Relaxed structures: I4/mcm TlInSe2(100) on I-42d CuInSe2(101)

2 cells of TlInSe2(100) on 3 of CuInSe2(101), with [001] along [11-1]; the film is strained by +3.5% and −1.8% in the plane and −0.4% along its normal. The learned potential PET-MAD placed the film on the substrate, for up to three pairs of terminations. DFT then relaxed up to 6 Å on each side of the interface, with the rest of the substrate held and the rest of the film rigid, and the same atoms of each slab alone.

The interface (30 Cu, 54 In, 108 Se and 24 Tl atoms), relaxed in r2SCAN+rVV10:
216
Lattice="-2.893 6.4874 0 -14.4651 -6.4874 0 0 0 64" pbc="T T F"
Se -12.857 -4.429 7.297
Se -9.964 2.059 7.297
Se -4.178 2.059 7.297
Cu -14.464 -5.808 8.07
Cu -11.571 0.68 8.07
Cu -5.785 0.68 8.07
Cu -14.17 -3.112 8.665
Cu -8.384 -3.112 8.665
Cu -5.491 3.376 8.665
Se -13.161 -0.758 8.844
Se -7.375 -0.758 8.844
Se -4.482 5.729 8.844
In -11.69 -5.101 9.488
In -8.797 1.387 9.488
In -3.011 1.387 9.488
Se -15.82 -3.203 10.303
Se -10.034 -3.203 10.303
Se -7.141 3.284 10.303
In -11.594 -1.179 10.892
In -5.808 -1.179 10.892
In -2.915 5.309 10.892
Se -13.01 -5.686 11.694
Se -10.117 0.802 11.694
Se -4.331 0.802 11.694
Cu -14.465 -3.834 12.187
Cu -8.679 -3.834 12.187
Cu -5.786 2.654 12.187
Se -13.193 -1.889 12.834
Se -7.407 -1.889 12.834
Se -4.514 4.598 12.834
Cu -14.465 0.055 13.481
Cu -8.679 0.055 13.481
Cu -2.893 0.055 13.481
Se -13.019 1.922 13.972
Se -7.233 1.922 13.972
Se -1.447 1.921 13.972
In -11.572 -2.544 14.776
In -5.786 -2.544 14.776
In -2.893 3.944 14.776
Se -15.737 -0.599 15.423
Se -9.951 -0.599 15.423
Se -4.165 -0.599 15.423
In -14.465 -5.142 16.071
In -11.572 1.345 16.071
In -5.786 1.345 16.071
Se -13.019 -3.12 16.874
Se -7.233 -3.12 16.874
Se -4.34 3.368 16.874
Cu -14.465 -1.253 17.365
Cu -8.679 -1.253 17.365
Cu -2.893 -1.253 17.365
Se -13.193 0.691 18.013
Se -7.407 0.691 18.013
Se -1.621 0.691 18.013
Cu -11.572 -3.852 18.66
Cu -8.679 2.635 18.66
Cu -2.893 2.635 18.66
Se -15.912 -1.986 19.151
Se -10.126 -1.986 19.151
Se -7.233 4.502 19.151
In -14.465 -6.451 19.955
In -11.572 0.037 19.955
In -5.786 0.037 19.955
Se -12.844 -4.506 20.602
Se -9.951 1.981 20.602
Se -4.165 1.981 20.602
In -14.465 -2.562 21.25
In -8.679 -2.562 21.25
In -5.786 3.926 21.25
Se -13.019 -0.54 22.053
Se -7.233 -0.54 22.053
Se -1.447 -0.54 22.053
Cu -11.572 -5.16 22.544
Cu -8.679 1.327 22.544
Cu -2.893 1.327 22.544
Se -10.3 -3.216 23.192
Se -7.407 3.271 23.192
Se -1.621 3.271 23.192
Cu -11.572 -1.272 23.839
Cu -5.786 -1.272 23.839
Cu -2.893 5.216 23.839
Se -15.912 0.595 24.33
Se -10.126 0.595 24.33
Se -4.34 0.595 24.33
In -14.465 -3.87 25.134
In -8.679 -3.87 25.134
In -5.786 2.617 25.134
Se -12.844 -1.926 25.781
Se -7.058 -1.926 25.781
Se -4.165 4.561 25.781
In -14.465 0.018 26.428
In -8.679 0.018 26.428
In -2.893 0.018 26.428
Se -10.092 -4.477 27.235
Se -1.436 2.02 27.247
Se -7.242 2.063 27.223
Cu -11.541 -2.616 27.686
Cu -5.795 -2.56 27.744
Cu -2.877 3.886 27.706
Se -16.134 -0.603 28.334
Se -10.293 -0.683 28.383
Se -4.528 -0.604 28.366
Cu -11.512 1.296 29.017
Cu -5.824 1.338 29.029
Cu -14.629 -5.25 29.176
Se -13.063 -3.389 29.395
Se -10.122 3.175 29.527
Se -4.341 3.222 29.491
In -14.264 -1.167 30.032
In -2.927 -1.233 30.326
In -8.717 -1.331 30.392
Se -7.067 0.58 30.915
Se -12.784 0.696 30.98
Se -1.362 0.68 31.183
In -11.666 -3.954 31.5
In -2.737 2.89 31.5
In -8.664 2.483 31.574
Se -15.491 -1.728 32.215
Se -6.963 4.229 32.38
Se -10.096 -2.15 32.468
Se -13.299 -4.518 33.633
Se -10.318 1.538 33.559
Tl -12.601 -0.915 33.809
Se -6.687 -0.902 33.904
Se -3.556 3.482 33.981
In -16.906 -0.497 34.448
In -15.532 -3.611 34.913
In -8.72 0.099 35.119
In -7.124 -2.985 35.337
Tl -6.344 4.668 35.338
Tl -10.714 -4.605 35.461
Tl -5.073 1.228 35.467
Se -1.411 0.581 36.041
Se -15.147 -1.411 36.195
Se -9.267 -2.068 36.567
Se -8.151 2.185 36.663
Se -12.714 -3.991 37.831
Se -11.68 0.409 37.828
Se -5.512 -0.753 37.9
Se -4.406 3.646 37.852
Tl -15.804 -3.405 39.214
In -12.186 -1.787 39.192
Tl -17.249 -0.162 39.205
Tl -8.572 -0.162 39.214
In -13.632 1.458 39.225
In -4.953 1.456 39.192
Tl -10.016 3.082 39.205
In -6.4 4.702 39.225
Se -10.224 -2.838 40.602
Se -14.146 -0.734 40.6
Se -2.991 0.406 40.602
Se -6.914 2.51 40.6
Se -13.84 -4.459 41.833
Se -6.608 -1.215 41.833
Se -10.533 0.887 41.833
Se -3.3 4.131 41.833
In -15.802 -3.407 43.242
Tl -12.186 -1.783 43.222
In -17.249 -0.166 43.21
In -8.569 -0.163 43.242
Tl -13.635 1.46 43.232
Tl -4.953 1.46 43.222
In -10.016 3.078 43.21
Tl -6.402 4.704 43.232
Se -9.084 -2.356 44.618
Se -15.286 -1.216 44.62
Se -1.851 0.888 44.618
Se -8.054 2.028 44.62
Se -11.671 0.406 45.85
Se -4.438 3.65 45.85
Se -12.702 -3.979 45.851
Se -5.47 -0.735 45.851
Tl -15.804 -3.405 47.249
In -12.186 -1.787 47.227
Tl -17.249 -0.162 47.239
Tl -8.572 -0.162 47.249
In -4.953 1.456 47.227
Tl -10.016 3.082 47.239
In -13.632 1.458 47.26
In -6.4 4.702 47.26
Se -10.224 -2.838 48.637
Se -14.146 -0.734 48.635
Se -2.991 0.406 48.637
Se -6.914 2.51 48.635
Se -13.84 -4.459 49.867
Se -6.608 -1.215 49.867
Se -10.533 0.887 49.868
Se -3.3 4.131 49.868
In -17.249 -0.166 51.244
In -10.016 3.078 51.244
In -15.802 -3.407 51.277
Tl -12.186 -1.783 51.257
In -8.569 -0.163 51.277
Tl -13.635 1.46 51.266
Tl -4.953 1.46 51.257
Tl -6.402 4.704 51.266
Se -9.094 -2.355 52.636
Se -15.278 -1.219 52.639
Se -1.861 0.889 52.636
Se -8.046 2.025 52.639
Se -12.738 -3.972 53.927
Se -5.506 -0.729 53.927
Se -11.648 0.406 53.931
Se -4.416 3.65 53.931
Tl -15.803 -3.384 55.175
Tl -17.274 -0.151 55.16
Tl -8.57 -0.14 55.175
Tl -10.041 3.093 55.16
In -12.185 -1.784 55.343
In -13.645 1.457 55.348
In -4.952 1.459 55.343
In -6.413 4.7 55.348
Se -10.186 -2.838 56.633
Se -14.19 -0.74 56.626
Se -2.954 0.405 56.633
Se -6.958 2.503 56.626

The strained slab of I4/mcm TlInSe2(100) alone (24 In, 48 Se and 24 Tl atoms), relaxed in r2SCAN+rVV10:
96
Lattice="-2.893 6.4874 0 -14.4651 -6.4874 0 0 0 35.84" pbc="T T F"
Se -13.875 -4.46 6.51
Se -6.638 -1.21 6.514
Se -10.58 0.916 6.512
Se -3.353 4.156 6.509
In -15.794 -3.32 7.826
In -8.563 -0.075 7.835
In -10.145 3.107 7.829
In -2.918 6.348 7.829
Tl -11.084 -4.833 7.987
Tl -3.846 -1.579 7.99
Tl -12.161 -1.425 7.984
Tl -4.935 1.828 7.982
Se -9.189 -2.255 9.243
Se -15.339 -1.126 9.24
Se -1.958 0.991 9.245
Se -8.104 2.123 9.246
Se -12.766 -3.955 10.545
Se -5.533 -0.711 10.543
Se -11.696 0.433 10.541
Se -4.467 3.675 10.54
Tl -15.85 -3.376 11.912
In -12.232 -1.758 11.89
Tl -17.295 -0.132 11.903
Tl -8.618 -0.132 11.912
In -13.678 1.488 11.923
In -4.999 1.486 11.89
Tl -10.062 3.112 11.903
In -6.446 4.732 11.923
Se -10.27 -2.808 13.3
Se -14.193 -0.704 13.298
Se -3.037 0.436 13.3
Se -6.96 2.54 13.298
Se -13.886 -4.43 14.531
Se -6.654 -1.186 14.531
Se -10.579 0.917 14.531
Se -3.346 4.16 14.531
In -15.848 -3.378 15.94
Tl -12.232 -1.754 15.92
In -17.295 -0.136 15.908
In -8.615 -0.134 15.94
Tl -13.681 1.49 15.93
Tl -4.999 1.49 15.92
In -10.062 3.108 15.908
Tl -6.448 4.733 15.93
Se -9.13 -2.326 17.316
Se -15.332 -1.186 17.318
Se -1.897 0.918 17.316
Se -8.1 2.058 17.318
Se -12.748 -3.949 18.549
Se -5.516 -0.705 18.549
Se -11.717 0.436 18.548
Se -4.484 3.68 18.548
Tl -15.85 -3.376 19.947
In -12.232 -1.758 19.925
Tl -17.295 -0.132 19.937
Tl -8.618 -0.132 19.947
In -4.999 1.486 19.925
Tl -10.062 3.112 19.937
In -13.678 1.488 19.958
In -6.446 4.732 19.958
Se -10.27 -2.808 21.335
Se -14.193 -0.704 21.333
Se -3.037 0.436 21.335
Se -6.96 2.54 21.333
Se -13.886 -4.43 22.565
Se -6.654 -1.186 22.565
Se -10.579 0.917 22.566
Se -3.346 4.16 22.566
In -17.295 -0.136 23.942
In -10.062 3.108 23.942
In -15.848 -3.378 23.975
Tl -12.232 -1.754 23.955
In -8.615 -0.134 23.975
Tl -13.681 1.49 23.964
Tl -4.999 1.49 23.955
Tl -6.448 4.733 23.964
Se -9.14 -2.326 25.334
Se -15.324 -1.19 25.337
Se -1.907 0.918 25.334
Se -8.092 2.054 25.337
Se -12.784 -3.943 26.625
Se -5.552 -0.699 26.625
Se -11.694 0.436 26.629
Se -4.462 3.68 26.629
Tl -15.849 -3.354 27.872
Tl -8.616 -0.11 27.872
Tl -10.087 3.123 27.858
Tl -2.854 6.366 27.858
In -12.231 -1.755 28.041
In -13.691 1.486 28.046
In -4.998 1.489 28.041
In -6.459 4.73 28.046
Se -10.232 -2.809 29.331
Se -14.236 -0.711 29.324
Se -3 0.435 29.331
Se -7.004 2.533 29.324

The interface (30 Cu, 54 In, 108 Se and 24 Tl atoms), relaxed in r2SCAN+rVV10:
216
Lattice="-2.893 6.4874 0 -14.4651 -6.4874 0 0 0 64" pbc="T T F"
Se -13.08 -0.687 7.289
Se -7.294 -0.687 7.289
Se -4.401 5.8 7.289
Se -15.65 -3.128 8.457
Se -9.864 -3.128 8.457
Se -6.971 3.359 8.457
In -14.028 1.174 8.665
In -8.242 1.174 8.665
In -2.456 1.174 8.665
In -11.549 -1.331 9.231
In -5.763 -1.331 9.231
In -2.87 5.156 9.231
Se -13.145 -5.708 10.192
Se -10.252 0.78 10.192
Se -4.466 0.78 10.192
Cu -14.609 -3.773 10.514
Cu -8.823 -3.773 10.514
Cu -5.93 2.715 10.514
Se -13.173 -1.92 11.226
Se -7.387 -1.92 11.226
Se -4.494 4.567 11.226
Cu -14.447 0.029 11.856
Cu -8.661 0.029 11.856
Cu -2.875 0.029 11.856
Se -13.031 1.921 12.383
Se -7.245 1.921 12.383
Se -1.458 1.921 12.383
In -11.572 -2.544 13.178
In -5.786 -2.544 13.178
In -2.893 3.944 13.178
Se -15.737 -0.599 13.825
Se -9.951 -0.599 13.825
Se -4.165 -0.599 13.825
In -14.465 -5.142 14.472
In -11.572 1.345 14.472
In -5.786 1.345 14.472
Se -13.019 -3.12 15.276
Se -7.233 -3.12 15.276
Se -4.34 3.368 15.276
Cu -14.465 -1.253 15.767
Cu -8.679 -1.253 15.767
Cu -2.893 -1.253 15.767
Se -13.193 0.691 16.415
Se -7.407 0.691 16.415
Se -1.621 0.691 16.415
Cu -11.572 -3.852 17.062
Cu -8.679 2.635 17.062
Cu -2.893 2.635 17.062
Se -15.912 -1.986 17.553
Se -10.126 -1.986 17.553
Se -7.233 4.502 17.553
In -14.465 -6.451 18.357
In -11.572 0.037 18.357
In -5.786 0.037 18.357
Se -12.844 -4.506 19.004
Se -9.951 1.981 19.004
Se -4.165 1.981 19.004
In -14.465 -2.562 19.651
In -8.679 -2.562 19.651
In -5.786 3.926 19.651
Se -13.019 -0.54 20.455
Se -7.233 -0.54 20.455
Se -1.447 -0.54 20.455
Cu -11.572 -5.16 20.946
Cu -8.679 1.327 20.946
Cu -2.893 1.327 20.946
Se -10.3 -3.216 21.593
Se -7.407 3.271 21.593
Se -1.621 3.271 21.593
Cu -11.572 -1.272 22.241
Cu -5.786 -1.272 22.241
Cu -2.893 5.216 22.241
Se -15.912 0.595 22.732
Se -10.126 0.595 22.732
Se -4.34 0.595 22.732
In -14.465 -3.87 23.535
In -8.679 -3.87 23.535
In -5.786 2.617 23.535
Se -12.844 -1.926 24.183
Se -7.058 -1.926 24.183
Se -4.165 4.561 24.183
In -14.465 0.018 24.83
In -8.679 0.018 24.83
In -2.893 0.018 24.83
Se -10.126 -4.447 25.634
Se -7.233 2.041 25.634
Se -1.447 2.041 25.634
Cu -11.572 -2.58 26.125
Cu -5.786 -2.58 26.125
Cu -2.893 3.907 26.125
Se -16.086 -0.636 26.772
Se -10.3 -0.636 26.772
Se -4.514 -0.636 26.772
Cu -14.447 -5.17 27.387
Cu -11.558 1.321 27.412
Cu -5.83 1.265 27.446
Se -12.978 -3.359 27.925
Se -4.376 3.142 27.869
Se -10.154 3.211 27.912
In -14.383 -1.297 28.621
In -5.854 5.107 28.723
In -8.694 -1.259 28.78
Se -1.345 0.601 29.238
Se -12.901 0.724 29.338
Se -7.034 0.708 29.463
In -2.917 2.56 29.931
In -8.711 2.647 30.014
In -11.737 -3.937 30.176
Se -15.932 -1.864 30.623
Cu -14.204 -6.274 30.844
Se -10.261 -1.829 30.833
Se -4.499 -1.725 30.773
Cu -11.283 0.414 30.972
Cu -5.96 1.047 31.572
Cu -14.359 -3.008 31.861
Cu -5.66 3.727 31.943
Cu -9.001 -3.415 31.982
Se -9.932 1.882 32.145
Se -13.05 -4.854 32.233
Se -3.954 2.169 32.218
Se -6.864 0.895 33.841
Se -14.011 -1.726 33.897
Se -2.639 -1.13 33.856
Se -10.009 -3.88 34.129
Tl -1.351 1.886 34.598
In -4.721 -0.057 35.062
In -6.179 3.146 35.132
In -12.168 -2.923 35.261
Tl -9.857 1.736 35.316
Tl -8.431 -1.464 35.443
In -13.521 0.381 35.352
Tl -2.631 5.116 35.424
Se -5.263 -2.218 36.501
Se -4.185 2.119 36.483
Se -12.723 -5.128 36.607
Se -11.559 -0.786 36.712
Se -8.947 -3.661 37.895
Se -15.152 -2.535 37.857
Se -1.704 -0.429 37.864
Se -7.869 0.717 37.901
In -8.419 -1.478 39.236
Tl -13.482 0.148 39.248
In -1.186 1.766 39.236
Tl -6.249 3.392 39.248
Tl -12.037 -3.096 39.258
Tl -4.805 0.148 39.258
In -9.865 1.768 39.269
In -2.633 5.012 39.269
Se -13.689 -5.771 40.646
Se -6.457 -2.528 40.646
Se -10.379 -0.424 40.644
Se -3.147 2.82 40.644
Se -10.073 -4.149 41.876
Se -13.998 -2.047 41.877
Se -2.841 -0.906 41.876
Se -6.766 1.197 41.877
In -12.035 -3.097 43.286
Tl -8.419 -1.474 43.266
In -13.482 0.144 43.253
In -4.802 0.146 43.286
Tl -9.867 1.77 43.275
Tl -1.186 1.77 43.266
In -6.249 3.388 43.253
Tl -2.635 5.014 43.275
Se -12.549 -5.29 44.661
Se -5.317 -2.046 44.661
Se -11.519 -0.906 44.663
Se -4.287 2.338 44.663
Se -8.935 -3.669 45.894
Se -15.136 -2.528 45.893
Se -1.703 -0.425 45.894
Se -7.904 0.716 45.893
Tl -12.037 -3.096 47.293
In -8.419 -1.478 47.271
Tl -13.482 0.148 47.283
Tl -4.805 0.148 47.293
In -9.865 1.768 47.303
In -1.186 1.766 47.271
Tl -6.249 3.392 47.283
In -2.633 5.012 47.303
Se -13.689 -5.771 48.681
Se -6.457 -2.528 48.681
Se -10.379 -0.424 48.679
Se -3.147 2.82 48.679
Se -10.073 -4.149 49.911
Se -13.998 -2.047 49.912
Se -2.841 -0.906 49.911
Se -6.766 1.197 49.912
In -12.035 -3.097 51.321
Tl -8.419 -1.474 51.3
In -13.482 0.144 51.288
In -4.802 0.146 51.321
Tl -9.867 1.77 51.31
Tl -1.186 1.77 51.3
In -6.249 3.388 51.288
Tl -2.635 5.014 51.31
Se -12.559 -5.289 52.68
Se -5.327 -2.045 52.68
Se -11.511 -0.909 52.682
Se -4.278 2.334 52.682
Se -8.971 -3.662 53.971
Se -15.114 -2.528 53.974
Se -1.739 -0.419 53.971
Se -7.881 0.716 53.974
Tl -12.036 -3.074 55.218
Tl -13.506 0.159 55.204
Tl -4.803 0.17 55.218
Tl -6.274 3.403 55.204
In -8.418 -1.475 55.387
In -9.878 1.766 55.392
In -1.185 1.769 55.387
In -2.646 5.01 55.392
Se -13.652 -5.772 56.677
Se -6.419 -2.529 56.677
Se -10.423 -0.431 56.669
Se -3.191 2.813 56.669
